Relaxed structures: Fm-3m CaF2(110) on Pm-3m K3OI(110)

2 cells of CaF2(110) on 1 of K3OI(110), with [001] along [001]; the film is strained by −3.1% and −3.1% in the plane and +2.9% along its normal. The learned potential PET-MAD placed the film on the substrate, for up to three pairs of terminations. DFT then relaxed up to 6 Å on each side of the interface, with the rest of the substrate held and the rest of the film rigid, and the same atoms of each slab alone.

The interface (20 Ca, 40 F, 5 I, 15 K and 5 O atoms), relaxed in r2SCAN+rVV10:
85
Lattice="5.2581 0 0 0 7.4361 0 0 0 51.2" pbc="T T F"
K 2.627 5.526 6.614
K 0.001 3.362 8.177
O 2.624 3.775 8.241
I 0.002 7.195 8.196
K 2.625 1.714 9.867
K 2.626 5.486 10.165
K 0 0 11.89
O 2.629 0 11.89
I 0 3.718 11.89
K 2.629 1.859 13.749
K 2.629 5.577 13.749
I 0 0 15.608
K 0 3.718 15.608
O 2.629 3.718 15.608
K 2.629 1.859 17.467
K 2.629 5.577 17.467
K 0.002 0.021 19.318
O 2.631 0.008 19.326
I 0.002 3.679 19.282
K 2.633 5.47 21.02
K 2.634 1.657 21.407
K 0.006 3.456 22.905
O 2.635 3.757 22.86
I 0.003 7.298 23.29
K 2.632 5.492 24.556
F 1.29 5.234 26.742
F 3.97 5.234 26.743
F 1.3 1.537 26.806
F 3.959 1.536 26.806
Ca 0 3.352 26.943
Ca 0.001 7.146 26.858
Ca 2.63 1.521 28.696
Ca 2.63 5.25 28.707
F 1.291 7.092 28.748
F 3.968 7.092 28.748
F 1.297 3.397 28.781
F 3.961 3.397 28.781
F 1.34 1.524 30.704
F 3.919 1.524 30.704
Ca 0.001 3.386 30.742
F 1.341 5.248 30.709
F 3.918 5.248 30.709
Ca 0.001 7.104 30.725
Ca 2.63 1.527 32.679
F 1.29 3.386 32.679
F 3.969 3.386 32.679
Ca 2.63 5.245 32.679
F 1.29 7.104 32.679
F 3.969 7.104 32.679
F 1.34 1.527 34.652
F 3.919 1.527 34.653
Ca 0.001 3.386 34.653
F 1.34 5.245 34.652
F 3.919 5.245 34.653
Ca 0.001 7.104 34.653
Ca 2.63 1.527 36.626
F 1.29 3.386 36.626
F 3.969 3.386 36.626
Ca 2.63 5.245 36.626
F 1.29 7.104 36.626
F 3.969 7.104 36.626
F 1.34 1.527 38.599
F 3.919 1.527 38.6
Ca 0.001 3.386 38.6
F 1.34 5.245 38.599
F 3.919 5.245 38.6
Ca 0.001 7.104 38.6
Ca 2.63 1.526 40.553
F 1.288 3.385 40.582
F 3.974 3.385 40.581
Ca 2.63 5.244 40.553
F 1.288 7.103 40.582
F 3.974 7.103 40.581
F 1.335 1.524 42.525
F 3.922 1.525 42.524
F 1.335 5.242 42.525
F 3.922 5.243 42.524
Ca 0 3.384 42.619
Ca 0 7.102 42.619
Ca 2.63 1.524 44.363
Ca 2.63 5.242 44.363
F 1.342 3.382 44.548
F 3.919 3.383 44.544
F 1.342 7.1 44.548
F 3.919 7.101 44.544

The strained slab of Fm-3m CaF2(110) alone (20 Ca and 40 F atoms), relaxed in r2SCAN+rVV10:
60
Lattice="5.2581 0 0 0 7.4361 0 0 0 32" pbc="T T F"
F 1.293 1.52 7.116
F 3.97 1.52 7.116
F 1.293 5.239 7.115
F 3.97 5.239 7.116
Ca 0.003 3.379 7.28
Ca 0.003 7.098 7.281
Ca 2.632 1.521 9.034
Ca 2.632 5.239 9.033
F 1.298 3.38 9.124
F 3.966 3.38 9.124
F 1.298 7.098 9.124
F 3.966 7.098 9.124
F 1.342 1.521 11.064
F 3.919 1.522 11.064
Ca 0.002 3.381 11.093
F 1.342 5.239 11.064
F 3.919 5.24 11.064
Ca 0.002 7.098 11.093
Ca 2.631 1.523 13.04
F 1.291 3.381 13.039
F 3.97 3.381 13.039
Ca 2.631 5.241 13.04
F 1.291 7.099 13.039
F 3.97 7.099 13.039
F 1.341 1.522 15.012
F 3.92 1.522 15.013
Ca 0.001 3.382 15.013
F 1.341 5.24 15.012
F 3.92 5.24 15.013
Ca 0.001 7.1 15.013
Ca 2.631 1.523 16.986
F 1.291 3.381 16.986
F 3.97 3.381 16.986
Ca 2.631 5.241 16.986
F 1.291 7.099 16.986
F 3.97 7.099 16.986
F 1.341 1.522 18.959
F 3.92 1.522 18.96
Ca 0.001 3.382 18.96
F 1.341 5.24 18.959
F 3.92 5.24 18.96
Ca 0.001 7.1 18.96
Ca 2.631 1.521 20.913
F 1.289 3.38 20.942
F 3.975 3.38 20.941
Ca 2.631 5.239 20.913
F 1.289 7.098 20.942
F 3.975 7.098 20.941
F 1.335 1.52 22.886
F 3.923 1.52 22.884
F 1.335 5.238 22.886
F 3.923 5.238 22.884
Ca 0.001 3.379 22.979
Ca 0.001 7.097 22.979
Ca 2.631 1.519 24.723
Ca 2.631 5.237 24.723
F 1.343 3.377 24.909
F 3.919 3.378 24.904
F 1.343 7.095 24.909
F 3.919 7.096 24.904
